Relaxed crystal structures

BaPt(CN)4 (P4/mmm), relaxed in r2SCAN+rVV10:
{"group": "P4/mmm", "cell": {"a": 7.5, "c": 3.732}, "sites": [["Ba", "1a", 0, 0, 0], ["Pt", "1d", 0.5, 0.5, 0.5], ["C", "4k", 0.314, 0.314, 0.5], ["N", "4k", 0.2044, 0.2044, 0.5]]}

YHfO2N (R3m), relaxed in r2SCAN+rVV10:
{"group": "R3m", "cell": {"a": 3.601, "c": 18.413}, "sites": [["Hf", "3a", 0, 0, 0], ["Y", "3a", 0, 0, 0.4913], ["O", "3a", 0, 0, 0.1156], ["O", "3a", 0, 0, 0.8888], ["N", "3a", 0, 0, 0.3452]]}

ScGeO2N (R3m), relaxed in r2SCAN+rVV10:
{"group": "R3m", "cell": {"a": 3.232, "c": 17.923}, "sites": [["Ge", "3a", 0, 0, 0], ["Sc", "3a", 0, 0, 0.496], ["O", "3a", 0, 0, 0.1172], ["O", "3a", 0, 0, 0.8957], ["N", "3a", 0, 0, 0.3478]]}

Mg4NF5 (Cmmm), relaxed in r2SCAN+rVV10:
{"group": "Cmmm", "cell": {"a": 4.173, "b": 12.729, "c": 4.069}, "sites": [["N", "2a", 0, 0, 0], ["Mg", "2b", 0.5, 0, 0], ["Mg", "2d", 0, 0, 0.5], ["F", "2c", 0.5, 0, 0.5], ["Mg", "4i", 0, 0.1643, 0], ["F", "4i", 0, 0.3227, 0], ["F", "4j", 0, 0.1605, 0.5]]}

C2ON2 (Cmcm), relaxed in r2SCAN+rVV10:
{"group": "Cmcm", "cell": {"a": 5.493, "b": 6.039, "c": 6.836}, "sites": [["O", "4c", 0, 0.0967, 0.25], ["C", "8f", 0, 0.9555, 0.097], ["N", "8f", 0, 0.7485, 0.1494]]}

C2ON2 (Cmc21), relaxed in r2SCAN+rVV10:
{"group": "Cmc2_1", "cell": {"a": 5.795, "b": 5.557, "c": 6.904}, "sites": [["C", "4a", 0, 0.9571, 0.1017], ["C", "4a", 0, 0.9763, 0.3992], ["N", "4a", 0, 0.1186, 0.2501], ["N", "4a", 0, 0.7295, 0.1533], ["O", "4a", 0, 0.7416, 0.3533]]}

C2ON2 (Cm), relaxed in r2SCAN+rVV10:
{"group": "Cm", "cell": {"a": 5.672, "b": 5.672, "c": 6.881, "beta": 91.24}, "sites": [["C", "2a", 0.962, 0, 0.098], ["C", "2a", 0.9663, 0, 0.4028], ["O", "2a", 0.1147, 0, 0.2513], ["N", "2a", 0.7424, 0, 0.1487], ["N", "2a", 0.7454, 0, 0.3481], ["C", "2a", 0.0514, 0, 0.6018], ["C", "2a", 0.0381, 0, 0.9], ["N", "2a", 0.896, 0, 0.7501], ["N", "2a", 0.2753, 0, 0.6544], ["O", "2a", 0.2673, 0, 0.8563]]}

B4N3F3 (P-62m), relaxed in r2SCAN+rVV10:
{"group": "P-62m", "cell": {"a": 4.348, "c": 5.865}, "sites": [["N", "1a", 0, 0, 0], ["N", "2c", "1/3", "2/3", 0], ["B", "3f", 0.3352, 0, 0], ["B", "1b", 0, 0, 0.5], ["F", "3g", 0.6987, 0, 0.5]]}

B3C2N2F3 (Amm2), relaxed in r2SCAN+rVV10:
{"group": "Amm2", "cell": {"a": 5.8, "b": 7.519, "c": 4.338}, "sites": [["C", "2a", 0, 0, 0.01], ["C", "2a", 0, 0, 0.3312], ["N", "4d", 0, 0.1599, 0.4894], ["B", "4d", 0, 0.17, 0.826], ["B", "2b", 0.5, 0, 0.0106], ["F", "2b", 0.5, 0, 0.7079], ["F", "4e", 0.5, 0.1512, 0.1618]]}
